Relaxed structures from a DFT study of interstitial H in a stack of monoclinic ZrO2(010) between TiN(001) electrodes with 5.5 more O per nm²

They can include metastable forms and reference structures, such as a clean host or a free molecule. Learned potentials proposed many of the starting structures, and made any amorphous part.

A periodic cell (HN60O124Ti60Zr56), relaxed in r2SCAN:
301
Lattice="10.6607 0 0 3.6445 10.1684 0 0.5174 -0.2549 30.6042" pbc="T T T"
Ti 5.844 7.706 0.012
N 11.259 2.257 0.118
N 11.967 6.404 0.142
Ti 9.882 6.659 0.06
N 6.13 9.85 0.111
N 8.944 0.422 0.199
N 4.847 1.317 0.152
N 7.222 3.039 0.165
N 3.062 3.893 0.199
N 5.42 5.626 0.197
N 7.852 7.24 0.234
N 3.69 8.141 0.198
N 10.237 8.949 0.228
N 9.578 4.699 0.254
Ti 11.335 2.155 2.138
N 0.374 0.086 2.227
Ti 8.985 0.498 2.201
N 6.893 0.924 2.202
Ti 4.809 1.349 2.185
N 2.745 1.765 2.201
N 9.273 2.592 2.203
Ti 7.216 3.024 2.218
N 5.129 3.47 2.175
Ti 3.048 3.834 2.227
N 11.667 4.292 2.173
N 7.51 5.143 2.232
N 3.378 6.026 2.186
N 9.911 6.824 2.218
N 5.772 7.723 2.199
Ti 3.696 8.193 2.215
N 12.29 8.54 2.197
N 8.159 9.39 2.166
Ti 6.067 9.888 2.179
Ti 9.591 4.676 2.261
Ti 5.435 5.583 2.262
Ti 11.984 6.419 2.25
Ti 7.849 7.258 2.273
Ti 10.239 8.978 2.265
N 8.961 0.499 4.348
N 4.819 1.342 4.32
Ti 2.751 1.753 4.331
N 11.352 2.184 4.321
Ti 9.291 2.591 4.342
N 7.212 3.031 4.319
Ti 5.127 3.449 4.329
N 3.068 3.879 4.33
Ti 11.677 4.273 4.307
N 9.601 4.709 4.346
N 5.446 5.592 4.334
Ti 3.38 6.011 4.305
N 11.978 6.414 4.333
Ti 9.911 6.833 4.347
N 7.836 7.276 4.35
Ti 5.761 7.73 4.321
N 3.695 8.136 4.344
N 10.22 8.966 4.344
Ti 8.15 9.406 4.287
N 6.08 9.827 4.322
Ti 0.362 0.094 4.374
Ti 6.896 0.923 4.354
Ti 7.516 5.144 4.37
Ti 12.294 8.558 4.357
Ti 4.804 1.303 6.446
Ti 7.235 3.007 6.415
N 5.149 3.464 6.448
Ti 3.053 3.878 6.444
Ti 9.641 4.662 6.423
Ti 5.404 5.63 6.413
Ti 12.009 6.4 6.421
Ti 7.825 7.336 6.432
Ti 10.197 8.989 6.436
N 0.348 0.081 6.512
Ti 8.959 0.537 6.465
N 6.892 0.92 6.49
N 2.762 1.758 6.452
Ti 11.36 2.195 6.49
N 9.293 2.601 6.489
N 11.678 4.294 6.501
N 7.528 5.157 6.461
N 3.38 6.013 6.484
N 9.906 6.83 6.487
N 5.754 7.718 6.488
Ti 3.697 8.115 6.45
N 12.285 8.557 6.501
N 8.142 9.397 6.454
Ti 6.082 9.825 6.48
N 4.865 1.413 8.423
N 3.134 3.846 8.441
N 5.473 5.574 8.417
N 11.971 6.47 8.421
N 5.97 9.817 8.448
N 11.409 2.16 8.478
N 7.227 3.052 8.509
N 9.58 4.682 8.466
Ti 7.484 5.137 8.493
N 7.872 7.28 8.489
N 10.194 8.947 8.475
N 8.929 0.557 8.602
Ti 5.156 3.487 8.579
Ti 9.941 6.731 8.635
N 3.677 8.108 8.588
Ti 0.317 0.158 8.737
Ti 6.904 0.98 8.668
Ti 12.253 8.495 8.675
Ti 5.717 7.751 8.757
Ti 11.765 4.246 8.95
Ti 3.346 5.996 8.923
Ti 2.905 1.626 9.027
Ti 9.313 2.718 9.035
Ti 8.289 9.197 9.049
O 3.708 0.357 10.286
O 2.082 5.147 10.334
O 5.125 3.413 10.537
O 10.68 3.537 10.48
O 7.463 5.285 10.549
O 10.149 6.235 10.513
O 6.158 7.985 10.527
O 10.721 0.544 10.637
O 6.822 0.83 10.614
O 4.307 6.098 10.599
O 12.014 8.58 10.575
O 2.498 2.489 10.688
H 7.327 6.24 10.677
O 8.933 8.601 10.763
O 8.484 2.656 10.907
Zr 8.763 0.27 11.498
Zr 3.532 4.402 11.55
Zr 9.195 4.62 11.576
Zr 6.396 2.5 11.889
Zr 11.554 2.149 11.961
Zr 10.578 7.605 11.969
Zr 7.848 9.785 12.003
Zr 5.18 7.231 12.15
O 4.88 1.293 12.836
O 9.056 6.288 12.813
O 3.622 6.076 12.94
O 10.022 1.131 12.967
O 12.036 8.889 13.042
O 2.153 0.951 13.124
O 2.257 3.573 13.071
O 4.973 3.699 13.131
O 7.658 3.722 13.099
O 10.337 3.652 13.1
O 7.464 1.122 13.158
O 4.118 8.614 13.158
O 6.715 8.598 13.169
O 11.606 6.341 13.32
O 9.387 8.818 13.251
O 6.357 6.174 13.388
Zr 13.279 7.415 14.098
Zr 3.576 2.298 14.161
Zr 8.909 2.349 14.194
Zr 8.021 7.304 14.232
Zr 6.21 4.55 14.63
Zr 11.571 4.644 14.591
Zr 5.338 9.625 14.593
Zr 10.729 9.713 14.641
O 3.43 0.574 15.294
O 8.718 0.659 15.4
O 2.52 5.725 15.374
O 7.886 5.66 15.403
O 2.134 3.203 15.685
O 4.777 3.199 15.672
O 7.456 3.177 15.73
O 10.143 3.249 15.664
O 3.892 8.302 15.681
O 6.56 8.288 15.742
O 9.244 8.287 15.721
O 11.898 8.324 15.697
O 0.765 0.636 15.978
O 6.063 0.642 16.002
O 5.238 5.684 16.046
O 10.562 5.716 16.021
Zr 3.536 4.614 16.761
Zr 8.897 4.59 16.81
Zr 8.015 9.677 16.776
Zr 13.365 9.688 16.772
Zr 6.173 2.313 17.232
Zr 11.525 2.318 17.206
Zr 5.31 7.394 17.227
Zr 10.65 7.407 17.221
O 4.455 1.231 17.922
O 9.813 1.242 17.928
O 3.598 6.317 17.931
O 8.948 6.314 17.943
O 2.286 3.702 18.253
O 4.953 3.705 18.331
O 7.621 3.699 18.284
O 10.294 3.707 18.325
O 4.1 8.799 18.333
O 6.765 8.783 18.272
O 9.43 8.797 18.341
O 12.097 8.786 18.251
O 1.8 1.227 18.653
O 7.124 1.227 18.667
O 6.265 6.315 18.683
O 11.597 6.32 18.681
Zr 3.514 2.316 19.382
Zr 8.855 2.306 19.387
Zr 7.992 7.397 19.394
Zr 13.325 7.403 19.388
Zr 6.227 4.595 19.834
Zr 11.557 4.602 19.826
Zr 5.374 9.681 19.83
Zr 10.701 9.679 19.831
O 3.46 0.588 20.525
O 8.788 0.589 20.527
O 2.63 5.67 20.524
O 7.957 5.668 20.53
O 2.125 3.207 20.933
O 4.79 3.2 20.873
O 10.113 3.208 20.865
O 3.94 8.285 20.875
O 6.599 8.286 20.941
O 9.267 8.282 20.879
O 11.932 8.287 20.93
O 7.458 3.208 20.965
O 0.775 0.602 21.265
O 6.13 0.584 21.29
O 5.299 5.665 21.306
O 10.619 5.668 21.296
Zr 3.569 4.589 21.998
Zr 8.896 4.588 22.012
Zr 8.036 9.671 21.997
Zr 13.379 9.681 21.99
Zr 6.185 2.321 22.439
Zr 11.507 2.334 22.428
Zr 10.659 7.396 22.427
Zr 5.339 7.388 22.451
O 4.48 1.215 23.14
O 3.612 6.305 23.149
O 8.931 6.318 23.145
O 9.796 1.224 23.179
O 2.3 3.718 23.488
O 7.651 3.707 23.542
O 10.306 3.717 23.532
O 4.086 8.774 23.523
O 6.76 8.766 23.483
O 9.425 8.779 23.533
O 12.089 8.791 23.464
O 4.976 3.697 23.553
O 1.818 1.228 23.806
O 7.151 1.261 23.881
O 6.261 6.295 23.93
O 11.624 6.31 23.878
Zr 3.518 2.303 24.582
Zr 8.887 2.327 24.641
Zr 7.968 7.365 24.61
Zr 13.302 7.372 24.588
Zr 5.31 9.723 25.016
Zr 10.674 9.71 24.974
Zr 6.272 4.561 25.103
Zr 11.598 4.619 25.077
O 3.335 0.61 25.735
O 7.92 5.714 25.83
O 8.641 0.695 25.876
O 2.616 5.683 25.874
O 3.841 8.301 26.049
O 4.829 3.13 26.082
O 2.187 3.171 26.135
O 10.214 3.275 26.052
O 9.198 8.284 26.09
O 11.886 8.382 26.088
O 6.49 8.339 26.185
O 5.879 0.537 26.34
O 11.246 0.672 26.309
O 7.524 3.236 26.305
O 10.568 5.837 26.406
O 5.196 5.605 26.465
Zr 7.895 9.652 27.212
Zr 13.315 9.675 27.241
Zr 3.611 4.421 27.279
Zr 9.081 4.669 27.271
Zr 5.121 7.337 27.525
Zr 6.215 2.115 27.557
Zr 11.564 2.254 27.635
Zr 10.586 7.645 27.594
O 4.434 1.138 28.377
O 4.206 8.926 28.465
O 10.035 3.315 28.582
O 2.066 3.788 28.632
O 12.262 8.385 28.639
O 2.089 0.809 28.663
O 7.444 0.965 28.688
O 10.214 0.981 28.696
O 5.287 3.514 28.708
O 3.901 5.993 28.668
O 9.15 8.791 28.67
O 7.774 4.832 28.767
O 10.147 6.164 28.819
O 6.579 7.612 28.796
Ti 0.766 -0.111 29.961
Ti 3.363 1.237 30.049
Ti 9.806 2.4 30.26
Ti 7.399 0.764 30.483
Ti 12.306 4.015 30.525
Ti 7.968 4.89 30.523
Ti 12.687 8.304 30.546
Ti 5.528 3.336 30.581
Ti 3.897 5.896 30.577
Ti 8.818 9.026 30.593

A periodic cell (HN60O124Ti60Zr56), relaxed in r2SCAN:
301
Lattice="10.6607 0 0 3.6445 10.1684 0 0.5174 -0.2549 30.6042" pbc="T T T"
Ti 5.846 7.706 0.01
N 11.262 2.258 0.12
N 11.972 6.402 0.146
Ti 9.886 6.659 0.063
N 6.134 9.847 0.112
N 8.946 0.418 0.199
N 4.85 1.314 0.154
N 7.224 3.04 0.164
N 3.067 3.903 0.205
N 5.422 5.625 0.206
N 7.854 7.241 0.236
N 3.695 8.134 0.204
N 10.239 8.945 0.228
N 9.583 4.697 0.254
Ti 11.34 2.155 2.138
N 0.377 0.084 2.226
Ti 8.994 0.498 2.198
N 6.897 0.923 2.198
Ti 4.81 1.352 2.185
N 2.749 1.767 2.199
N 9.276 2.592 2.199
Ti 7.218 3.023 2.221
N 5.132 3.469 2.182
Ti 3.053 3.836 2.231
N 11.671 4.292 2.177
N 7.513 5.145 2.232
N 3.382 6.024 2.201
N 9.915 6.823 2.218
N 5.774 7.719 2.206
Ti 3.701 8.19 2.218
N 12.294 8.539 2.198
N 8.163 9.387 2.166
Ti 6.07 9.884 2.186
Ti 9.595 4.673 2.261
Ti 5.434 5.586 2.278
Ti 11.99 6.415 2.256
Ti 7.848 7.251 2.274
Ti 10.242 8.98 2.264
N 8.965 0.499 4.341
Ti 6.9 0.92 4.345
N 4.824 1.339 4.314
Ti 2.753 1.76 4.332
N 11.354 2.184 4.319
Ti 9.293 2.599 4.339
N 7.217 3.033 4.325
Ti 5.134 3.452 4.34
N 3.072 3.881 4.339
Ti 11.681 4.278 4.312
N 9.603 4.711 4.35
Ti 3.379 6.007 4.328
N 11.98 6.416 4.335
Ti 9.912 6.832 4.344
Ti 5.766 7.721 4.333
N 3.7 8.134 4.35
N 10.224 8.964 4.34
Ti 8.153 9.402 4.288
N 6.083 9.827 4.315
Ti 0.367 0.093 4.377
Ti 7.524 5.143 4.356
N 5.453 5.587 4.367
N 7.839 7.272 4.359
Ti 12.297 8.553 4.356
Ti 8.964 0.538 6.446
Ti 4.814 1.296 6.422
N 2.764 1.76 6.446
Ti 7.251 3.01 6.42
Ti 9.617 4.673 6.432
Ti 5.446 5.625 6.433
Ti 12 6.404 6.416
Ti 10.197 8.986 6.422
N 8.148 9.394 6.441
Ti 6.086 9.829 6.444
N 0.351 0.085 6.51
N 6.9 0.915 6.478
Ti 11.359 2.203 6.479
N 9.3 2.598 6.475
N 5.16 3.451 6.46
Ti 3.065 3.877 6.466
N 11.68 4.297 6.506
N 7.537 5.151 6.475
N 3.387 6.009 6.53
N 9.909 6.838 6.49
Ti 7.827 7.316 6.456
N 5.759 7.718 6.493
Ti 3.702 8.114 6.455
N 12.288 8.562 6.492
N 4.873 1.379 8.417
N 3.141 3.822 8.447
N 11.963 6.487 8.418
N 5.991 9.829 8.435
N 11.405 2.17 8.483
N 7.253 3.007 8.511
N 9.592 4.676 8.466
N 5.537 5.536 8.467
N 7.877 7.307 8.501
N 10.201 8.957 8.473
N 8.937 0.55 8.598
Ti 5.17 3.357 8.562
N 3.672 8.132 8.592
Ti 0.305 0.163 8.731
Ti 6.92 0.94 8.682
Ti 7.588 5.105 8.687
Ti 9.945 6.797 8.651
Ti 12.253 8.534 8.688
Ti 5.731 7.893 8.756
Ti 11.708 4.241 8.941
Ti 3.221 6.014 8.877
Ti 2.862 1.663 9.03
Ti 9.332 2.667 9.085
Ti 8.292 9.251 9.06
H 5.365 5.625 9.508
O 3.684 0.41 10.294
O 2.069 5.178 10.314
O 5.103 3.378 10.515
O 10.656 3.563 10.488
O 7.477 5.063 10.512
O 10.131 6.272 10.505
O 6.059 8.102 10.525
O 10.719 0.566 10.634
O 6.801 0.822 10.6
O 4.356 6.038 10.564
O 12.009 8.595 10.575
O 2.463 2.525 10.694
O 8.913 8.647 10.758
O 8.551 2.52 10.963
Zr 8.772 0.283 11.52
Zr 3.507 4.374 11.528
Zr 9.123 4.655 11.569
Zr 6.404 2.504 11.871
Zr 11.52 2.161 11.976
Zr 10.564 7.613 11.98
Zr 7.813 9.808 12.006
Zr 5.201 7.207 12.132
O 4.885 1.305 12.83
O 9.06 6.294 12.828
O 3.598 6.081 12.882
O 10.043 1.096 13.01
O 12.028 8.883 13.048
O 2.162 0.948 13.101
O 2.246 3.573 13.071
O 10.321 3.636 13.108
O 4.965 3.71 13.112
O 7.651 3.717 13.1
O 4.129 8.589 13.145
O 7.462 1.12 13.159
O 6.71 8.588 13.168
O 11.598 6.339 13.315
O 9.371 8.829 13.251
O 6.353 6.169 13.4
Zr 13.281 7.405 14.079
Zr 3.572 2.299 14.154
Zr 8.908 2.344 14.195
Zr 8.012 7.308 14.236
Zr 6.206 4.542 14.627
Zr 11.559 4.641 14.582
Zr 5.326 9.623 14.576
Zr 10.723 9.708 14.644
O 3.426 0.57 15.278
O 2.529 5.714 15.348
O 8.707 0.656 15.408
O 7.884 5.655 15.402
O 2.127 3.2 15.682
O 4.773 3.196 15.663
O 7.453 3.171 15.73
O 10.137 3.246 15.67
O 3.886 8.3 15.67
O 6.55 8.289 15.738
O 9.238 8.285 15.723
O 11.892 8.318 15.697
O 0.763 0.631 15.975
O 6.055 0.64 16.002
O 5.236 5.678 16.048
O 10.566 5.711 16.025
Zr 3.529 4.611 16.752
Zr 8.893 4.588 16.809
Zr 8.006 9.679 16.77
Zr 13.361 9.683 16.766
Zr 6.169 2.311 17.23
Zr 11.519 2.315 17.201
Zr 5.303 7.391 17.22
Zr 10.646 7.406 17.22
O 4.444 1.232 17.915
O 9.808 1.238 17.927
O 3.585 6.319 17.918
O 8.941 6.314 17.94
O 2.28 3.701 18.25
O 4.948 3.703 18.328
O 7.617 3.697 18.283
O 10.29 3.704 18.327
O 4.095 8.795 18.33
O 6.759 8.782 18.269
O 9.423 8.798 18.34
O 12.092 8.786 18.251
O 1.793 1.226 18.654
O 7.116 1.226 18.669
O 6.255 6.316 18.684
O 11.589 6.32 18.685
Zr 3.509 2.315 19.378
Zr 8.852 2.303 19.384
Zr 7.987 7.397 19.39
Zr 13.321 7.401 19.384
Zr 6.223 4.594 19.83
Zr 11.554 4.599 19.823
Zr 5.371 9.679 19.826
Zr 10.697 9.676 19.828
O 3.459 0.586 20.52
O 8.786 0.586 20.524
O 2.631 5.667 20.518
O 7.955 5.665 20.525
O 2.122 3.205 20.933
O 4.787 3.199 20.87
O 10.11 3.205 20.865
O 3.937 8.283 20.874
O 6.596 8.285 20.94
O 9.264 8.28 20.878
O 11.929 8.284 20.93
O 7.454 3.206 20.965
O 0.774 0.599 21.266
O 6.129 0.581 21.291
O 5.299 5.662 21.308
O 10.618 5.664 21.299
Zr 3.566 4.588 21.995
Zr 8.892 4.586 22.008
Zr 8.032 9.67 21.993
Zr 13.376 9.68 21.987
Zr 6.182 2.319 22.435
Zr 11.504 2.333 22.425
Zr 5.335 7.387 22.448
Zr 10.656 7.394 22.424
O 4.475 1.215 23.136
O 3.606 6.305 23.146
O 8.926 6.317 23.142
O 9.792 1.223 23.177
O 2.298 3.718 23.488
O 7.648 3.707 23.542
O 10.303 3.716 23.532
O 4.084 8.772 23.524
O 6.757 8.766 23.482
O 9.423 8.778 23.532
O 12.087 8.791 23.463
O 4.973 3.695 23.554
O 1.813 1.229 23.808
O 7.146 1.262 23.883
O 6.255 6.296 23.932
O 11.619 6.311 23.881
Zr 3.515 2.302 24.579
Zr 8.885 2.326 24.639
Zr 7.966 7.364 24.607
Zr 13.3 7.371 24.587
Zr 5.309 9.722 25.014
Zr 10.674 9.708 24.971
Zr 6.27 4.56 25.101
Zr 11.595 4.617 25.075
O 3.336 0.609 25.732
O 7.919 5.713 25.829
O 8.641 0.694 25.875
O 2.615 5.681 25.874
O 4.826 3.128 26.083
O 2.185 3.17 26.136
O 10.211 3.273 26.052
O 3.84 8.299 26.05
O 9.198 8.282 26.088
O 11.886 8.381 26.088
O 6.49 8.338 26.187
O 5.88 0.535 26.34
O 11.248 0.669 26.313
O 7.522 3.236 26.308
O 10.567 5.834 26.409
O 5.197 5.602 26.47
Zr 7.896 9.653 27.208
Zr 13.314 9.675 27.241
Zr 3.607 4.42 27.275
Zr 9.077 4.667 27.272
Zr 5.121 7.337 27.523
Zr 6.216 2.112 27.557
Zr 11.564 2.254 27.635
Zr 10.586 7.643 27.593
O 4.434 1.136 28.378
O 4.203 8.923 28.47
O 10.035 3.316 28.581
O 2.068 3.787 28.634
O 12.262 8.383 28.638
O 2.088 0.808 28.668
O 7.444 0.963 28.689
O 10.214 0.981 28.697
O 5.291 3.513 28.712
O 3.902 5.991 28.671
O 9.149 8.789 28.67
O 7.778 4.838 28.774
O 10.153 6.165 28.823
O 6.578 7.607 28.798
Ti 0.765 -0.109 29.961
Ti 3.366 1.232 30.053
Ti 9.807 2.406 30.261
Ti 7.4 0.766 30.486
Ti 12.308 4.016 30.526
Ti 7.972 4.891 30.533
Ti 12.689 8.302 30.546
Ti 5.532 3.344 30.578
Ti 3.899 5.893 30.572
Ti 8.82 9.021 30.591

A periodic cell (HN60O124Ti60Zr56), relaxed in r2SCAN:
301
Lattice="10.6607 0 0 3.6445 10.1684 0 0.5174 -0.2549 30.6042" pbc="T T T"
Ti 5.832 7.678 0.005
N 4.839 1.288 0.143
N 11.25 2.233 0.111
N 11.959 6.378 0.135
Ti 9.867 6.639 0.055
N 6.116 9.824 0.102
N 8.934 0.395 0.191
N 7.213 3.013 0.154
N 3.054 3.869 0.189
N 9.564 4.676 0.243
N 5.407 5.601 0.197
N 7.84 7.214 0.227
N 3.68 8.109 0.196
N 10.225 8.917 0.216
Ti 11.326 2.128 2.13
N 0.361 0.057 2.214
Ti 8.979 0.472 2.187
N 6.884 0.894 2.187
Ti 4.797 1.32 2.174
N 2.735 1.735 2.181
N 9.261 2.565 2.19
Ti 7.205 2.995 2.208
N 5.12 3.439 2.165
Ti 3.037 3.805 2.22
N 11.654 4.265 2.158
Ti 9.581 4.647 2.248
N 7.497 5.115 2.221
N 3.366 5.998 2.192
Ti 11.969 6.387 2.238
N 9.901 6.793 2.206
N 5.758 7.692 2.194
Ti 3.685 8.16 2.211
N 12.278 8.512 2.188
N 8.148 9.36 2.154
Ti 6.053 9.86 2.169
Ti 5.419 5.555 2.26
Ti 7.834 7.222 2.265
Ti 10.228 8.951 2.252
N 8.95 0.469 4.337
Ti 6.894 0.888 4.332
N 4.81 1.305 4.298
Ti 2.737 1.721 4.312
N 11.338 2.151 4.308
Ti 9.278 2.566 4.329
N 7.202 3 4.312
Ti 5.12 3.417 4.319
N 3.057 3.843 4.308
Ti 11.666 4.242 4.289
N 9.584 4.679 4.341
N 5.436 5.557 4.328
Ti 3.364 5.98 4.327
N 11.962 6.386 4.324
Ti 9.894 6.801 4.329
N 7.822 7.242 4.344
Ti 5.75 7.69 4.318
N 3.681 8.107 4.334
Ti 12.276 8.528 4.341
N 10.207 8.931 4.333
Ti 8.142 9.369 4.272
N 6.068 9.792 4.302
Ti 0.345 0.06 4.369
Ti 7.5 5.108 4.353
Ti 4.809 1.251 6.407
N 2.751 1.713 6.436
Ti 7.231 2.972 6.41
N 5.145 3.417 6.44
Ti 3.034 3.805 6.401
Ti 9.607 4.639 6.436
Ti 5.435 5.581 6.405
Ti 11.949 6.362 6.426
Ti 7.815 7.296 6.429
Ti 3.683 8.113 6.428
Ti 10.186 8.952 6.426
N 8.132 9.359 6.422
Ti 6.076 9.795 6.447
N 0.339 0.051 6.509
Ti 8.95 0.504 6.457
N 6.887 0.883 6.471
Ti 11.332 2.176 6.471
N 9.279 2.57 6.477
N 11.66 4.26 6.453
N 7.505 5.123 6.463
N 3.365 5.978 6.496
N 9.881 6.8 6.47
N 5.742 7.684 6.47
N 12.272 8.531 6.482
N 4.863 1.309 8.401
N 3.147 3.728 8.372
N 5.426 5.553 8.443
N 11.917 6.481 8.386
N 5.997 9.797 8.418
N 11.382 2.141 8.476
N 7.23 2.989 8.495
N 9.533 4.668 8.463
N 7.845 7.267 8.502
N 10.177 8.928 8.467
N 8.927 0.525 8.593
Ti 5.148 3.39 8.564
Ti 7.452 5.109 8.609
Ti 3.364 5.994 8.604
Ti 9.921 6.676 8.642
N 3.66 8.076 8.594
Ti 0.298 0.115 8.734
Ti 6.899 0.923 8.675
Ti 12.234 8.462 8.696
Ti 5.732 7.761 8.764
Ti 2.905 1.571 8.949
Ti 9.295 2.704 9.036
Ti 11.957 4.028 9.094
Ti 8.268 9.211 9.062
O 2.459 5.349 10.218
O 3.602 0.469 10.341
O 2.341 2.7 10.53
O 5.043 3.222 10.506
O 10.683 3.624 10.537
O 7.456 4.994 10.501
O 10.141 6.279 10.517
O 5.996 8.117 10.52
O 10.737 0.554 10.636
O 6.804 0.82 10.611
O 11.995 8.596 10.575
H 5.97 5.379 10.7
O 8.872 8.665 10.763
O 8.568 2.525 10.927
O 5.074 5.697 10.992
Zr 8.783 0.3 11.493
Zr 3.573 4.388 11.576
Zr 9.123 4.68 11.56
Zr 6.435 2.52 11.859
Zr 11.519 2.188 11.976
Zr 10.558 7.642 11.98
Zr 7.829 9.875 12.02
Zr 5.25 7.325 12.222
O 3.511 6.252 12.736
O 9.019 6.337 12.8
O 4.909 1.354 12.856
O 10.043 1.143 12.988
O 12.026 8.92 13.04
O 2.188 0.999 13.098
O 2.276 3.594 13.056
O 10.338 3.672 13.119
O 7.671 3.754 13.097
O 7.475 1.158 13.159
O 4.99 3.759 13.151
O 4.117 8.702 13.218
O 6.733 8.653 13.184
O 11.558 6.387 13.347
O 9.383 8.868 13.257
O 6.33 6.258 13.531
Zr 13.274 7.471 14.08
Zr 3.593 2.339 14.184
Zr 8.925 2.379 14.199
Zr 8.036 7.345 14.259
Zr 11.575 4.679 14.586
Zr 5.344 9.676 14.613
Zr 10.737 9.749 14.646
Zr 6.241 4.568 14.654
O 3.448 0.612 15.298
O 2.596 5.73 15.288
O 8.733 0.682 15.402
O 7.951 5.669 15.4
O 2.148 3.234 15.688
O 4.798 3.225 15.688
O 7.48 3.192 15.745
O 10.159 3.274 15.678
O 3.905 8.327 15.706
O 9.259 8.315 15.736
O 11.904 8.353 15.704
O 6.572 8.329 15.757
O 0.773 0.673 15.989
O 6.076 0.669 16.015
O 5.282 5.691 16.097
O 10.625 5.728 16.062
Zr 3.55 4.647 16.76
Zr 8.921 4.608 16.828
Zr 8.027 9.707 16.79
Zr 13.373 9.713 16.78
Zr 6.186 2.34 17.246
Zr 11.536 2.353 17.215
Zr 5.317 7.425 17.233
Zr 10.664 7.437 17.233
O 4.464 1.258 17.931
O 9.822 1.27 17.936
O 8.953 6.344 17.943
O 3.583 6.354 17.913
O 2.296 3.732 18.255
O 4.959 3.731 18.341
O 7.632 3.723 18.293
O 10.307 3.732 18.341
O 4.105 8.826 18.349
O 6.773 8.809 18.281
O 12.104 8.813 18.258
O 9.434 8.826 18.351
O 1.808 1.253 18.66
O 7.132 1.25 18.68
O 6.259 6.348 18.708
O 11.596 6.353 18.707
Zr 3.521 2.341 19.389
Zr 8.864 2.324 19.398
Zr 7.998 7.417 19.401
Zr 13.332 7.427 19.398
Zr 6.235 4.618 19.841
Zr 11.567 4.627 19.836
Zr 5.383 9.704 19.837
Zr 10.707 9.699 19.84
O 3.468 0.61 20.532
O 8.794 0.607 20.536
O 2.648 5.688 20.524
O 7.97 5.685 20.532
O 2.132 3.227 20.939
O 4.798 3.218 20.88
O 10.121 3.225 20.874
O 3.949 8.301 20.885
O 6.606 8.307 20.95
O 9.275 8.298 20.885
O 11.94 8.305 20.937
O 7.465 3.226 20.972
O 0.778 0.621 21.268
O 6.135 0.601 21.296
O 5.31 5.679 21.319
O 10.629 5.683 21.308
Zr 3.577 4.604 22.005
Zr 8.902 4.601 22.018
Zr 8.04 9.686 22.002
Zr 13.385 9.695 21.997
Zr 6.191 2.336 22.442
Zr 11.512 2.35 22.431
Zr 10.664 7.412 22.432
Zr 5.344 7.404 22.456
O 4.486 1.228 23.144
O 9.803 1.236 23.186
O 3.615 6.319 23.153
O 8.935 6.331 23.151
O 2.304 3.73 23.491
O 7.655 3.719 23.547
O 10.308 3.73 23.537
O 4.089 8.786 23.527
O 6.764 8.778 23.489
O 9.428 8.793 23.535
O 12.093 8.803 23.469
O 4.979 3.71 23.557
O 1.821 1.238 23.806
O 7.156 1.272 23.882
O 6.262 6.307 23.937
O 11.625 6.321 23.881
Zr 3.519 2.312 24.581
Zr 8.89 2.335 24.646
Zr 7.971 7.373 24.614
Zr 13.302 7.379 24.591
Zr 5.31 9.733 25.018
Zr 10.676 9.72 24.976
Zr 6.275 4.569 25.106
Zr 11.6 4.628 25.08
O 3.333 0.62 25.733
O 7.919 5.724 25.839
O 8.64 0.702 25.881
O 2.615 5.687 25.877
O 3.839 8.307 26.049
O 4.831 3.131 26.081
O 2.186 3.172 26.134
O 10.216 3.283 26.054
O 9.202 8.296 26.087
O 11.883 8.388 26.089
O 6.489 8.349 26.192
O 5.876 0.55 26.335
O 11.241 0.674 26.31
O 7.525 3.241 26.304
O 10.567 5.845 26.403
O 5.191 5.603 26.466
Zr 7.896 9.668 27.206
Zr 13.309 9.674 27.244
Zr 3.606 4.413 27.277
Zr 9.082 4.673 27.275
Zr 5.119 7.335 27.516
Zr 6.222 2.12 27.557
Zr 11.561 2.252 27.637
Zr 10.581 7.643 27.594
O 4.433 1.145 28.376
O 4.2 8.916 28.468
O 10.023 3.3 28.576
O 2.058 3.781 28.628
O 12.261 8.369 28.633
O 2.09 0.795 28.66
O 7.439 0.942 28.678
O 10.213 0.972 28.699
O 5.283 3.514 28.703
O 3.892 5.987 28.663
O 9.132 8.781 28.665
O 7.763 4.81 28.766
O 10.13 6.152 28.809
O 6.57 7.572 28.796
Ti 0.763 -0.127 29.964
Ti 3.354 1.222 30.051
Ti 9.794 2.378 30.25
Ti 7.387 0.739 30.475
Ti 12.295 3.994 30.531
Ti 7.961 4.865 30.522
Ti 12.679 8.278 30.545
Ti 5.517 3.319 30.575
Ti 3.885 5.873 30.555
Ti 8.803 8.999 30.586
